Relaxed point defects in In3CdGeN5 (C2221)

Each is one defect in a periodic cell, named by the atoms that it adds and removes. Nearby atoms may have rearranged, and its site needn't be the most stable one. Unless it was free, the lattice is the bulk crystal's, which may come from another functional.

N in place of one In atom (Cd8Ge8In23N41, charge -1, atomic moments summing to 0.7 μB), loosely relaxed in r2SCAN:
80
Lattice="0 9.9507 0 0 4.9754 -9.9311 -11.7894 2.4877 4.9656" pbc="T T T"
N -2.49 8.858 -8.794
N -2.473 13.822 -8.839
N -0.008 6.299 -8.685
N -0.053 11.156 -8.595
In -1.259 4.998 -7.429
In -5.876 9.974 -7.428
Cd -3.595 12.448 -7.431
In -5.876 14.919 -7.443
Cd -3.559 7.45 -7.343
In -1.275 9.833 -7.309
N -7.095 6.391 -6.355
N -7.179 11.349 -6.377
N -2.56 5.96 -6.134
N -4.69 8.915 -6.008
N -2.485 11.038 -6.037
N -4.739 13.795 -6.018
Ge -3.575 4.955 -5.015
In -10.59 7.459 -4.956
In -5.854 7.459 -4.955
N -0.64 7.455 -4.959
In -10.627 12.435 -4.958
In -5.972 12.434 -4.956
In -1.262 12.433 -4.954
Cd -8.202 14.926 -4.978
Cd -8.2 9.943 -4.934
Ge -3.575 9.962 -4.897
N -2.485 3.881 -3.875
N -4.689 6.003 -3.903
N -4.737 11.075 -3.893
N -2.557 8.958 -3.78
N -9.323 6.362 -3.582
N -7.097 8.527 -3.553
N -9.371 11.353 -3.547
N -7.179 13.519 -3.534
In -1.275 5.084 -2.601
Cd -3.554 7.467 -2.57
In -5.875 4.941 -2.484
Ge -8.183 7.422 -2.504
In -10.467 9.876 -2.464
In -5.874 9.948 -2.469
In -1.263 9.921 -2.479
Ge -8.248 12.425 -2.455
Cd -3.591 12.42 -2.48
In -10.536 14.904 -2.479
N -7.102 6.35 -1.41
N -9.226 8.526 -1.397
N -7.118 11.367 -1.403
N -9.354 13.493 -1.353
N -0.054 3.76 -1.315
N -11.783 6.182 -1.235
N -0.008 8.621 -1.226
N -4.666 3.884 -1.054
N -2.49 6.06 -1.116
N -4.677 8.864 -1.062
N -2.478 11.044 -1.068
N -11.751 10.762 -0.827
In -10.507 7.455 -0.084
In -5.884 2.484 0.025
In -1.292 2.525 -0.015
Cd -8.189 4.971 0.01
Ge -3.56 4.969 0.008
In -1.289 7.417 0.035
In -5.883 7.455 -0.005
Cd -8.154 9.947 0.011
Ge -3.568 9.942 0.011
In -10.505 12.435 0.104
N -11.751 9.131 0.849
N -4.665 6.054 1.073
N -4.678 11.025 1.081
N -11.781 13.708 1.257
N -7.102 3.59 1.43
N -9.355 6.399 1.372
N -7.118 8.524 1.421
N -9.225 11.368 1.42
Ge -8.182 2.521 2.527
In -10.537 4.99 2.498
Ge -8.248 7.466 2.474
In -10.468 10.016 2.486
N -9.324 3.582 3.602
N -9.369 8.539 3.566

Cd in place of one N atom (Cd9Ge8In24N39, charge +1), loosely relaxed in r2SCAN:
80
Lattice="0 9.9507 0 0 4.9754 -9.9311 -11.7894 2.4877 4.9656" pbc="T T T"
N -2.469 8.869 -8.86
N -2.467 13.844 -8.846
N -0.001 6.268 -8.687
N -0.02 11.193 -8.732
In -1.238 4.98 -7.458
Cd -3.537 7.448 -7.502
In -1.228 9.911 -7.46
In -5.821 9.98 -7.475
Cd -3.558 12.444 -7.456
In -5.851 14.92 -7.459
N -7.08 6.37 -6.36
N -7.022 11.419 -6.432
N -0.03 3.691 -6.219
N -2.46 6.081 -6.071
N -4.572 8.915 -6.097
N -2.432 11.043 -6.094
N -4.624 13.867 -6.052
Cd -8.23 10.12 -5.155
In -5.702 7.438 -5.127
Ge -3.519 4.979 -4.979
In -1.273 7.476 -4.959
Ge -3.493 9.974 -4.986
In -10.547 12.423 -4.986
In -1.271 12.428 -4.956
In -5.841 12.479 -4.987
In -10.575 7.458 -4.933
Cd -8.161 14.918 -4.932
N -2.443 3.91 -3.866
N -4.644 6.05 -3.909
N -2.465 8.88 -3.86
N -4.578 11.095 -3.945
N -0.018 6.308 -3.665
N -9.279 6.383 -3.557
N -9.279 11.308 -3.596
N -7.078 13.487 -3.551
Cd -7.591 8.239 -3.261
In -5.864 4.963 -2.501
Cd -3.581 7.468 -2.493
In -10.517 9.926 -2.474
In -1.205 9.947 -2.477
In -5.695 10.112 -2.466
Ge -8.191 12.407 -2.498
Cd -3.535 12.488 -2.47
In -10.614 14.795 -2.462
In -1.229 4.982 -2.45
Ge -8.864 6.699 -1.707
N -7.013 6.443 -1.463
N -9.295 8.525 -1.358
N -7.081 11.35 -1.413
N -9.28 13.468 -1.387
N -11.774 11.137 -1.242
N -4.665 3.91 -1.071
N -2.483 6.073 -1.111
N -4.642 8.888 -1.081
N -2.463 11.042 -1.117
In -5.859 2.489 0.002
In -1.264 2.487 -0.011
Ge -3.552 4.989 -0.012
In -5.864 7.494 0.008
In -1.281 7.466 -0.017
Cd -8.168 9.95 0.003
Ge -3.531 9.963 -0.006
In -10.549 12.403 0.012
Cd -8.189 4.846 0.116
In -10.682 7.444 0.129
N -4.641 6.08 1.05
N -4.653 11.025 1.057
N -11.765 13.715 1.24
N -9.283 6.373 1.416
N -7.091 8.56 1.405
N -9.271 11.354 1.401
N -7.049 3.537 1.466
Ge -8.19 2.47 2.509
In -10.509 4.952 2.489
Ge -8.194 7.496 2.476
In -10.476 9.967 2.517
N -9.275 3.557 3.621
N -9.272 8.554 3.602
N -11.773 6.164 3.717
N -11.769 11.154 3.74

Cd in place of one N atom (Cd9Ge8In24N39, charge +3), loosely relaxed in r2SCAN:
80
Lattice="0 9.9507 0 0 4.9754 -9.9311 -11.7894 2.4877 4.9656" pbc="T T T"
N -2.459 8.858 -8.84
N -2.506 13.845 -8.838
In -1.264 4.987 -7.487
Cd -3.574 7.459 -7.484
In -1.204 9.933 -7.468
Cd -3.597 12.44 -7.456
N -7.117 6.378 -6.421
N -7.135 11.403 -6.441
N -0.088 3.62 -6.257
N -0.004 8.64 -6.187
N -2.483 6.058 -6.077
N -4.658 8.888 -6.095
N -2.507 10.998 -6.127
N -4.693 13.854 -6.061
In -5.791 7.425 -5.094
Cd -8.153 14.852 -5.08
Ge -3.562 4.966 -4.989
In -10.582 7.501 -5.004
In -1.355 7.506 -4.968
Cd -8.194 10.017 -4.992
Ge -3.585 9.955 -4.997
In -5.905 12.446 -4.995
In -1.384 12.358 -4.98
In -10.569 12.404 -4.937
N -2.48 3.889 -3.877
N -4.665 6.047 -3.912
N -2.517 8.908 -3.865
N -4.69 11.045 -3.941
N -9.306 6.32 -3.692
N -7.023 8.557 -3.69
N -11.721 8.751 -3.661
N -0.035 11.267 -3.734
N -11.774 13.728 -3.731
N -0.203 6.334 -3.572
N -7.127 13.532 -3.577
N -9.299 11.314 -3.537
Ge -7.968 7.241 -2.887
In -5.819 4.91 -2.52
Cd -3.591 7.474 -2.511
In -5.852 9.962 -2.514
In -1.246 9.957 -2.48
Cd -3.589 12.406 -2.492
Ge -8.218 12.456 -2.5
In -10.504 14.911 -2.488
In -10.458 9.911 -2.368
In -1.371 4.947 -2.347
N -7.029 11.428 -1.468
N -7.102 6.416 -1.446
N -9.314 13.51 -1.387
N -0.021 8.691 -1.224
N -4.63 3.919 -1.078
N -4.655 8.906 -1.105
N -2.459 11.062 -1.085
N -2.54 6.118 -1.048
Cd -8.724 7.998 -0.526
In -5.813 2.547 0.006
In -1.234 2.475 0.033
Cd -8.201 4.898 -0.011
Ge -3.554 4.984 0.034
In -5.749 7.472 -0.017
In -1.274 7.479 0.019
Ge -3.549 9.968 -0.016
In -10.623 12.467 -0.004
Cd -8.026 10.448 0.17
In -11.189 7.282 0.28
N -4.679 11.024 1.05
N -4.689 6.036 1.086
N -9.361 6.455 1.248
N -7.192 8.542 1.28
N -7.117 3.561 1.406
N -9.408 11.442 1.47
In -5.877 9.941 2.443
Ge -8.236 2.536 2.515
In -10.536 4.968 2.47
In -5.909 4.985 2.478
Ge -8.265 7.482 2.463
In -10.564 9.96 2.516
N -9.298 3.639 3.597
N -9.359 8.519 3.554
N -11.784 6.171 3.72

Cd in place of one N atom (Cd9Ge8In24N39, charge +2, atomic moments summing to 0.7 μB), loosely relaxed in r2SCAN:
80
Lattice="0 9.9507 0 0 4.9754 -9.9311 -11.7894 2.4877 4.9656" pbc="T T T"
N -2.468 8.863 -8.862
N -2.462 13.841 -8.836
N -0.001 6.266 -8.682
N -0.032 11.185 -8.736
In -1.23 4.975 -7.451
Cd -3.531 7.443 -7.504
In -1.233 9.906 -7.459
In -5.822 9.976 -7.472
Cd -3.561 12.439 -7.454
In -5.848 14.912 -7.463
N -7.081 6.364 -6.36
N -7.028 11.422 -6.44
N 0.001 3.689 -6.211
N -2.455 6.074 -6.067
N -4.569 8.917 -6.095
N -2.43 11.043 -6.093
N -4.626 13.865 -6.05
Cd -8.247 10.146 -5.165
In -5.671 7.411 -5.148
Ge -3.513 4.968 -4.976
In -1.278 7.479 -4.956
Ge -3.492 9.975 -4.981
In -10.555 12.424 -4.987
In -1.262 12.423 -4.955
In -5.844 12.476 -4.989
In -10.582 7.464 -4.934
Cd -8.155 14.907 -4.941
N -2.436 3.9 -3.866
N -4.637 6.038 -3.901
N -2.467 8.88 -3.856
N -4.586 11.092 -3.945
N -0.031 6.317 -3.652
N -9.284 11.316 -3.585
N -7.083 13.489 -3.554
N -9.286 6.371 -3.549
Cd -7.573 8.262 -3.313
In -5.859 4.952 -2.503
Cd -3.581 7.469 -2.491
In -10.524 9.93 -2.477
In -1.204 9.945 -2.474
Ge -8.191 12.416 -2.493
Cd -3.536 12.485 -2.47
In -10.622 14.787 -2.478
In -1.234 4.979 -2.444
In -5.685 10.123 -2.447
Ge -8.833 6.75 -1.745
N -7.015 6.453 -1.477
N -7.085 11.358 -1.408
N -9.283 13.488 -1.387
N -9.309 8.525 -1.342
N -11.772 11.137 -1.237
N -4.667 3.907 -1.07
N -2.488 6.071 -1.111
N -4.642 8.881 -1.073
N -2.465 11.037 -1.115
In -5.858 2.492 0.01
In -1.264 2.482 -0.013
Ge -3.551 4.985 -0.011
In -5.859 7.491 0.015
In -1.288 7.464 -0.019
Cd -8.16 9.959 0.009
Ge -3.527 9.959 0.002
In -10.549 12.404 0.013
Cd -8.198 4.847 0.116
In -10.697 7.463 0.143
N -4.644 6.072 1.051
N -4.653 11.023 1.059
N -11.764 13.709 1.24
N -9.289 6.376 1.397
N -7.094 8.56 1.397
N -9.273 11.357 1.403
N -7.055 3.541 1.467
Ge -8.189 2.47 2.511
In -10.512 4.948 2.486
Ge -8.196 7.497 2.465
In -10.479 9.971 2.52
N -9.274 3.558 3.627
N -9.278 8.546 3.596
N -11.771 6.159 3.716
N -11.768 11.154 3.748

Cd in place of one Ge atom (Cd9Ge7In24N40, charge -2), relaxed in r2SCAN:
80
Lattice="0 9.9507 0 0 4.9754 -9.9311 -11.7894 2.4877 4.9656" pbc="T T T"
N -2.474 8.882 -8.825
N -2.28 13.63 -8.612
In -1.174 4.955 -7.41
Cd -3.613 7.485 -7.439
In -5.895 9.934 -7.437
In -1.224 9.954 -7.44
Cd -3.619 12.401 -7.427
In -5.924 14.953 -7.432
N -7.112 11.357 -6.368
N -7.179 6.4 -6.34
N -2.47 6.07 -6.078
N -4.689 8.887 -5.998
N -2.478 11.008 -6.034
N -4.696 13.849 -6.039
Ge -3.566 4.981 -5
In -10.611 7.462 -4.965
In -5.917 7.462 -4.966
In -1.279 7.461 -4.965
Cd -8.212 9.937 -4.996
In -10.516 12.437 -4.966
In -5.894 12.437 -4.965
In -1.277 12.438 -4.966
Ge -3.565 9.943 -4.93
Cd -8.209 14.939 -4.936
N -2.479 3.916 -3.898
N -4.69 6.038 -3.932
N -2.467 8.853 -3.852
N -4.696 11.024 -3.891
N -11.786 8.777 -3.713
N -11.735 13.672 -3.711
N -9.363 6.379 -3.583
N -7.181 8.523 -3.593
N -9.282 11.34 -3.588
N -7.112 13.517 -3.561
In -5.895 4.989 -2.494
In -1.225 4.969 -2.492
Cd -3.612 7.44 -2.492
Ge -8.254 7.452 -2.497
In -5.928 9.92 -2.5
In -10.494 9.952 -2.483
In -1.171 9.97 -2.522
Ge -8.211 12.436 -2.494
Cd -3.622 12.472 -2.505
In -10.524 14.917 -2.464
N -7.184 6.341 -1.438
N -9.295 8.558 -1.372
N -7.111 11.375 -1.425
N -9.297 13.51 -1.399
N -2.277 11.248 -1.321
N -11.728 6.171 -1.172
N -4.837 8.714 -1.215
N -11.781 11.137 -1.243
N -4.704 3.919 -1.068
N -2.475 6.04 -1.106
In -5.94 2.52 0.023
In -1.243 2.535 -0.021
Cd -8.23 4.975 0
Ge -3.571 4.973 0
In -5.937 7.426 -0.023
In -1.245 7.414 0.021
In -10.531 7.48 0.026
Cd -8.137 9.949 0.002
Cd -3.486 9.952 -0.004
In -10.532 12.419 -0.025
N -4.703 6.027 1.069
N -11.781 8.762 1.243
N -4.836 11.186 1.214
N -11.727 13.73 1.172
N -7.185 3.607 1.438
N -9.296 6.39 1.4
N -7.109 8.523 1.425
N -9.296 11.341 1.373
Ge -8.255 2.495 2.497
In -10.524 4.983 2.465
Ge -8.21 7.463 2.494
In -10.494 9.945 2.485
N -9.363 3.569 3.583
N -9.28 8.559 3.589
N -11.735 6.228 3.712
N -11.786 11.121 3.714

Cd in place of one Ge atom (Cd9Ge7In24N40, charge -1, atomic moments summing to 0.8 μB), relaxed in r2SCAN:
80
Lattice="0 9.9507 0 0 4.9754 -9.9311 -11.7894 2.4877 4.9656" pbc="T T T"
N -2.476 8.885 -8.823
N -0.009 6.279 -8.684
N -2.312 13.628 -8.618
In -1.186 4.963 -7.405
Cd -3.607 7.506 -7.42
In -5.902 9.938 -7.434
In -1.22 9.954 -7.437
Cd -3.624 12.38 -7.408
In -5.915 14.944 -7.427
N -7.118 11.361 -6.371
N -7.165 6.395 -6.35
N -2.476 6.074 -6.079
N -4.694 8.893 -5.995
N -2.471 11.005 -6.03
N -4.691 13.844 -6.04
Ge -3.566 4.979 -4.999
In -10.602 7.462 -4.965
In -5.918 7.462 -4.966
In -1.276 7.461 -4.966
Cd -8.208 9.939 -4.989
In -10.52 12.437 -4.965
In -5.901 12.437 -4.965
In -1.272 12.437 -4.965
Ge -3.565 9.944 -4.931
Cd -8.206 14.936 -4.942
N -2.473 3.917 -3.901
N -4.695 6.031 -3.936
N -2.474 8.849 -3.852
N -4.69 11.03 -3.891
N -11.741 13.686 -3.713
N -9.349 6.381 -3.584
N -7.165 8.529 -3.581
N -9.289 11.339 -3.584
N -7.117 13.514 -3.559
In -5.901 4.986 -2.496
In -1.22 4.968 -2.495
Cd -3.605 7.417 -2.513
Ge -8.249 7.457 -2.492
In -10.501 9.948 -2.485
In -5.917 9.931 -2.504
In -1.183 9.962 -2.527
Ge -8.213 12.433 -2.489
Cd -3.627 12.494 -2.523
In -10.514 14.919 -2.468
N -7.17 6.353 -1.43
N -9.3 8.558 -1.375
N -7.106 11.37 -1.42
N -9.297 13.511 -1.393
N -2.31 11.247 -1.317
N -11.738 6.171 -1.19
N -0.008 8.644 -1.246
N -4.809 8.706 -1.223
N -11.783 11.138 -1.243
N -4.701 3.92 -1.071
N -2.476 6.037 -1.109
In -5.932 2.525 0.015
In -1.252 2.539 -0.01
Cd -8.222 4.975 0
Ge -3.572 4.973 0
In -5.928 7.423 -0.012
In -1.252 7.408 0.01
In -10.537 7.479 0.02
Cd -8.151 9.95 0.001
Cd -3.486 9.952 -0.002
In -10.537 12.42 -0.021
N -4.699 6.027 1.072
N -11.783 8.76 1.243
N -4.81 11.192 1.221
N -11.736 13.73 1.189
N -7.173 3.598 1.432
N -9.297 6.389 1.394
N -7.104 8.53 1.42
N -9.301 11.342 1.376
Ge -8.25 2.491 2.494
In -10.513 4.98 2.468
Ge -8.213 7.467 2.49
In -10.502 9.95 2.485
N -9.349 3.567 3.586
N -9.288 8.56 3.586
N -11.742 6.213 3.713

Cd in place of one In atom (Cd9Ge8In23N40, charge -1), relaxed in r2SCAN:
80
Lattice="0 9.9507 0 0 4.9754 -9.9311 -11.7894 2.4877 4.9656" pbc="T T T"
N -2.492 8.872 -8.827
N -2.484 13.833 -8.826
N -0.064 6.326 -8.618
In -1.227 4.981 -7.449
Cd -3.601 7.462 -7.45
In -1.22 9.945 -7.449
Cd -3.604 12.437 -7.449
In -5.883 14.928 -7.448
N -7.1 6.391 -6.394
N -7.113 11.363 -6.383
N -0.007 3.675 -6.209
N -2.498 6.057 -6.061
N -2.486 11.033 -6.074
N -4.685 8.874 -6.038
N -4.68 13.846 -6.029
Ge -3.57 4.972 -4.96
Cd -10.591 7.461 -4.966
In -5.905 7.46 -4.967
In -1.281 7.459 -4.967
Cd -8.202 9.922 -4.965
Ge -3.57 9.949 -4.975
In -10.556 12.435 -4.967
In -5.909 12.436 -4.967
In -1.282 12.435 -4.967
Cd -8.203 14.95 -4.97
N -2.486 3.887 -3.861
N -4.684 6.047 -3.896
N -2.497 8.864 -3.875
N -4.68 11.026 -3.906
N -0.006 11.245 -3.726
N -11.788 13.723 -3.725
N -9.302 11.348 -3.584
N -7.113 13.509 -3.551
N -9.258 6.34 -3.536
N -7.1 8.531 -3.54
In -5.896 4.972 -2.482
In -1.221 4.975 -2.486
Ge -8.211 7.445 -2.474
Cd -3.601 7.46 -2.485
In -10.511 9.946 -2.476
In -5.883 9.945 -2.486
In -1.226 9.94 -2.486
Ge -8.22 12.432 -2.482
Cd -3.604 12.435 -2.486
In -10.498 14.928 -2.489
N -7.086 6.388 -1.394
N -9.292 8.547 -1.377
N -7.104 11.355 -1.421
N -9.302 13.512 -1.376
N -0.064 8.595 -1.316
N -11.788 11.158 -1.224
N -4.676 3.896 -1.073
N -2.492 6.049 -1.109
N -4.668 8.877 -1.067
N -2.484 11.039 -1.11
In -1.278 2.485 0.009
Cd -8.182 4.973 -0.002
Ge -3.569 4.972 -0.002
In -10.557 7.455 -0.014
In -5.886 7.469 0.006
In -1.278 7.459 -0.011
Cd -8.184 9.948 -0.002
Ge -3.551 9.949 -0.001
In -10.558 12.441 0.01
In -5.886 12.426 -0.011
N -4.676 6.05 1.069
N -4.668 11.021 1.064
N -11.787 8.737 1.221
N -7.085 3.558 1.39
N -9.302 6.383 1.372
N -7.103 8.541 1.417
N -9.293 11.35 1.373
Ge -8.211 2.5 2.469
In -10.497 4.966 2.485
In -5.896 4.975 2.478
Ge -8.22 7.464 2.478
In -10.511 9.951 2.472
N -9.257 3.605 3.533
N -9.302 8.548 3.58
N -11.788 6.172 3.722

Ge in place of one N atom (Cd8Ge9In24N39, charge +1, atomic moments summing to 1.4 μB), loosely relaxed in r2SCAN:
80
Lattice="0 9.9507 0 0 4.9754 -9.9311 -11.7894 2.4877 4.9656" pbc="T T T"
N -2.477 8.873 -8.832
N -2.491 13.848 -8.825
N -0.022 6.267 -8.717
N -0.002 11.264 -8.697
In -1.221 4.965 -7.453
Cd -3.568 7.448 -7.47
In -1.295 10.032 -7.469
Cd -3.63 12.444 -7.479
In -5.895 9.951 -7.443
In -5.833 14.91 -7.432
N -7.087 6.375 -6.407
N -7.125 11.358 -6.388
N -0.03 3.639 -6.206
N -0.106 8.768 -6.182
N -2.459 6.048 -6.078
N -4.636 8.874 -6.082
N -2.536 11.065 -6.072
N -4.656 13.835 -6.022
Ge -3.524 4.954 -4.975
In -5.797 7.422 -5.044
In -10.545 7.455 -4.954
In -1.315 7.478 -4.96
Ge -3.576 9.946 -4.975
In -5.892 12.417 -4.988
In -10.581 12.49 -5.011
Cd -8.143 14.869 -5.036
Cd -8.159 9.952 -4.929
In -1.314 12.39 -4.949
N -2.473 3.868 -3.854
N -4.62 6.033 -3.916
N -2.503 8.879 -3.859
N -4.701 11.004 -3.914
N -9.267 6.291 -3.664
N -0.004 11.245 -3.704
N -0.142 6.3 -3.6
N -6.996 8.485 -3.648
N -9.3 11.408 -3.631
N -7.094 13.496 -3.572
Ge -8.037 7.294 -2.659
In -10.731 10.199 -2.622
In -5.791 4.894 -2.532
Cd -3.616 7.473 -2.487
In -5.886 9.924 -2.491
In -1.23 9.936 -2.481
Cd -3.61 12.386 -2.511
Ge -8.214 12.456 -2.49
In -10.49 14.922 -2.483
In -1.328 4.96 -2.399
N -7.008 6.277 -1.472
N -7.072 11.391 -1.436
N -9.302 13.515 -1.381
N -0.013 3.684 -1.23
Ge -9.263 8.645 -1.223
N 0.001 8.679 -1.223
N -4.617 3.867 -1.073
N -2.528 6.092 -1.064
N -4.689 8.87 -1.063
N -2.496 11.016 -1.114
In -5.856 2.527 0.012
In -1.327 2.483 -0.032
Cd -8.18 4.98 -0.022
Ge -3.577 4.979 0.017
In -5.896 7.434 -0.034
In -1.288 7.485 -0.003
Ge -3.572 9.941 -0.005
In -10.57 12.461 0.005
Cd -7.969 10.212 0.249
In -10.847 7.322 0.266
N -4.701 6.039 1.068
N -4.676 11.023 1.06
N -7.116 3.57 1.413
N -9.317 6.327 1.401
N -7.077 8.509 1.423
N -9.346 11.428 1.447
Ge -8.211 2.523 2.523
In -10.516 4.934 2.54
Ge -8.23 7.447 2.472
In -10.534 9.971 2.482
N -9.318 8.55 3.531
N -9.279 3.588 3.642

Ge in place of one N atom (Cd8Ge9In24N39, charge +3), loosely relaxed in r2SCAN:
80
Lattice="0 9.9507 0 0 4.9754 -9.9311 -11.7894 2.4877 4.9656" pbc="T T T"
N -2.43 8.917 -8.834
N -2.494 13.844 -8.807
N -0.058 6.295 -8.625
Cd -3.478 7.454 -7.548
In -5.838 14.873 -7.451
In -1.271 4.966 -7.4
In -1.222 10.001 -7.427
Cd -3.58 12.427 -7.418
N -7.188 6.387 -6.366
N -7.04 11.422 -6.421
N -0.034 8.688 -6.196
N -4.543 8.932 -6.141
N -2.509 6.065 -6.025
N -2.454 11.079 -6.014
N -4.663 13.85 -5.996
In -5.401 7.356 -5.169
Ge -7.96 7.657 -4.953
Cd -8.202 10.327 -4.989
Cd -8.165 14.706 -4.976
Ge -3.508 4.915 -4.923
In -10.826 7.472 -4.94
In -1.277 7.468 -4.943
Ge -3.529 9.973 -4.943
In -5.828 12.433 -4.921
In -1.21 12.441 -4.941
In -10.626 12.462 -4.939
N -2.494 8.859 -3.851
N -4.759 10.913 -3.86
N -2.461 3.827 -3.826
N -4.62 6.003 -3.833
N -0.043 6.253 -3.683
N -9.067 6.694 -3.68
N -11.754 13.806 -3.705
N -9.347 11.379 -3.518
N -7.083 13.498 -3.511
In -1.254 9.962 -2.493
Cd -3.647 12.385 -2.475
In -10.448 14.998 -2.496
In -5.9 4.992 -2.431
In -1.243 4.955 -2.447
Cd -3.571 7.488 -2.422
In -6.024 9.835 -2.436
In -10.549 9.952 -2.424
Ge -8.215 12.457 -2.433
Ge -8.086 7.719 -2.198
N -7.119 11.378 -1.387
N -9.298 13.583 -1.388
N -11.744 6.193 -1.255
N -7.093 6.409 -1.336
N -0.048 8.64 -1.251
N -9.398 8.6 -1.232
N -4.66 3.905 -1.063
N -2.48 6.056 -1.092
N -2.483 11.037 -1.089
N -4.681 8.881 -1.041
In -5.855 2.48 -0.02
In -1.302 2.501 0
Cd -8.188 4.987 0.023
Ge -3.554 4.981 0.006
In -1.321 7.457 0.02
Cd -8.175 9.988 0.034
Ge -3.56 9.955 0.01
In -10.595 12.472 -0.041
In -10.603 7.449 0.089
In -5.836 7.468 0.066
N -4.645 6.045 1.096
N -4.675 11.03 1.093
N -9.379 11.344 1.337
N -11.739 13.728 1.296
N -7.095 3.556 1.398
N -9.291 6.351 1.422
N -7.113 8.564 1.421
Ge -8.236 2.441 2.304
In -10.494 4.982 2.53
In -5.875 4.976 2.461
Ge -8.218 7.484 2.465
In -10.545 9.943 2.485
N -9.346 8.518 3.572
N -9.248 3.422 3.671
N -11.772 6.155 3.758

Ge in place of one N atom (Cd8Ge9In24N39, charge +5), loosely relaxed in r2SCAN:
80
Lattice="0 9.9507 0 0 4.9754 -9.9311 -11.7894 2.4877 4.9656" pbc="T T T"
N -2.444 8.84 -8.843
N -2.514 13.839 -8.846
N -0.01 11.25 -8.7
In -1.296 4.991 -7.493
Cd -3.586 7.466 -7.487
In -1.263 9.984 -7.469
In -5.886 9.947 -7.443
Cd -3.586 12.464 -7.414
N -7.134 6.362 -6.412
N -7.099 11.376 -6.388
N -0.073 3.662 -6.26
N -0.047 8.67 -6.18
N -2.507 6.062 -6.077
N -4.656 8.886 -6.068
N -2.507 11.03 -6.092
N -4.731 13.868 -6.063
In -5.818 7.439 -5.087
Ge -3.592 4.979 -4.99
In -10.58 7.492 -5.02
In -1.38 7.504 -4.972
Cd -8.197 9.979 -4.997
Ge -3.581 9.967 -4.979
In -1.372 12.41 -4.966
In -10.598 12.469 -4.98
In -5.888 12.456 -4.956
Cd -8.145 14.882 -5.03
N -2.519 3.902 -3.877
N -4.702 6.065 -3.898
N -2.504 8.916 -3.865
N -4.688 11.049 -3.921
N -11.751 8.736 -3.701
N -0.031 11.286 -3.743
N -0.156 6.342 -3.621
N -9.329 6.364 -3.622
N -7.056 8.559 -3.631
N -9.29 11.359 -3.613
N -7.128 13.554 -3.544
Ge -7.998 7.267 -2.832
In -10.66 10.132 -2.595
In -5.786 4.89 -2.509
Cd -3.564 7.475 -2.538
In -5.847 9.969 -2.511
In -1.237 9.962 -2.488
Cd -3.589 12.415 -2.488
Ge -8.232 12.458 -2.509
In -10.538 14.911 -2.486
In -1.352 4.965 -2.408
N -7.081 11.392 -1.473
N -9.352 13.491 -1.409
N -7.232 6.547 -1.258
N -0.016 8.687 -1.232
N -2.538 6.098 -1.071
N -4.621 8.926 -1.131
N -2.452 11.069 -1.103
N -4.657 3.909 -1.049
Ge -8.406 7.667 -0.141
In -5.837 2.493 -0.005
In -1.243 2.495 -0.025
Cd -8.183 4.723 0
Ge -3.53 4.958 0.03
In -5.545 7.468 0
In -1.29 7.482 -0.003
Ge -3.526 9.983 -0.025
Cd -8.173 10.338 0.039
In -10.647 12.469 0.004
In -11.096 7.391 0.161
N -4.677 11.013 1.04
N -4.631 6.007 1.124
N -9.247 6.49 1.209
N -7.195 8.422 1.235
N -7.078 3.525 1.435
N -9.391 11.416 1.427
In -5.88 9.971 2.431
Ge -8.235 2.505 2.499
In -10.539 4.963 2.458
In -10.558 9.972 2.502
Ge -8.225 7.463 2.579
N -9.298 3.624 3.568
N -9.329 8.556 3.562
N -11.762 6.196 3.681

Ge in place of one N atom (Cd8Ge9In24N39, charge -1), loosely relaxed in r2SCAN:
80
Lattice="0 9.9507 0 0 4.9754 -9.9311 -11.7894 2.4877 4.9656" pbc="T T T"
N -2.564 8.97 -8.836
N -2.574 13.756 -8.841
Ge -0.018 6.318 -8.693
Cd -3.548 7.452 -7.475
In -1.209 9.938 -7.457
In -5.892 9.937 -7.445
Cd -3.651 12.381 -7.427
In -5.854 14.923 -7.44
In -1.368 4.801 -7.31
N -7.09 6.379 -6.395
N -7.127 11.335 -6.378
N -0.006 3.566 -6.124
N -4.67 8.85 -6.054
N -2.488 11.015 -6.066
N -2.556 6.047 -6.01
N -4.69 13.832 -6.013
In -10.412 7.309 -5.098
In -5.906 7.468 -4.976
In -1.271 7.473 -5.024
Ge -3.57 9.924 -4.977
In -10.579 12.424 -4.958
In -5.922 12.415 -4.98
Cd -8.137 14.877 -4.993
Ge -3.618 4.972 -4.924
Cd -8.233 9.938 -4.947
In -1.306 12.376 -4.892
N -2.512 3.886 -3.854
N -4.713 6.068 -3.879
N -2.48 8.852 -3.878
N -4.708 10.995 -3.938
N -11.787 13.731 -3.724
N -9.221 6.298 -3.58
N -7.12 8.532 -3.558
N -0.014 11.231 -3.636
N -9.224 11.445 -3.579
N -7.048 13.532 -3.542
In -1.253 5.062 -2.557
In -5.89 5.003 -2.464
Ge -8.205 7.445 -2.481
Cd -3.628 7.498 -2.497
In -5.904 9.95 -2.498
Cd -3.683 12.438 -2.544
Ge -8.167 12.502 -2.464
In -10.503 14.921 -2.481
In -1.233 9.909 -2.449
In -10.307 10.104 -2.306
N -7.105 6.385 -1.399
N -7.083 11.383 -1.414
N -9.279 13.547 -1.356
N -0.038 3.804 -1.334
N -9.203 8.529 -1.304
N -2.591 11.012 -1.193
N -11.752 11.247 -1.166
N -4.664 3.92 -1.082
N -2.509 6.101 -1.13
N -4.721 8.877 -1.075
In -1.484 2.659 -0.198
In -5.845 2.492 -0.013
Cd -8.172 4.991 0.025
Ge -3.614 5.054 -0.016
In -10.556 7.428 -0.036
In -5.936 7.491 0.002
In -1.276 7.463 -0.001
Ge -3.584 9.93 -0.012
Cd -8.112 9.97 0.035
In -10.541 12.51 0.067
N -4.75 6.076 1.056
N -4.664 11.02 1.067
N -11.774 8.758 1.15
N -7.064 3.553 1.379
N -9.311 6.368 1.392
N -9.277 11.348 1.37
N -7.101 8.542 1.457
Ge -8.166 2.48 2.438
In -10.482 9.895 2.414
In -10.524 4.988 2.536
Ge -8.223 7.446 2.487
N -9.231 3.564 3.518
N -9.303 8.53 3.586
N -11.774 11.047 3.655
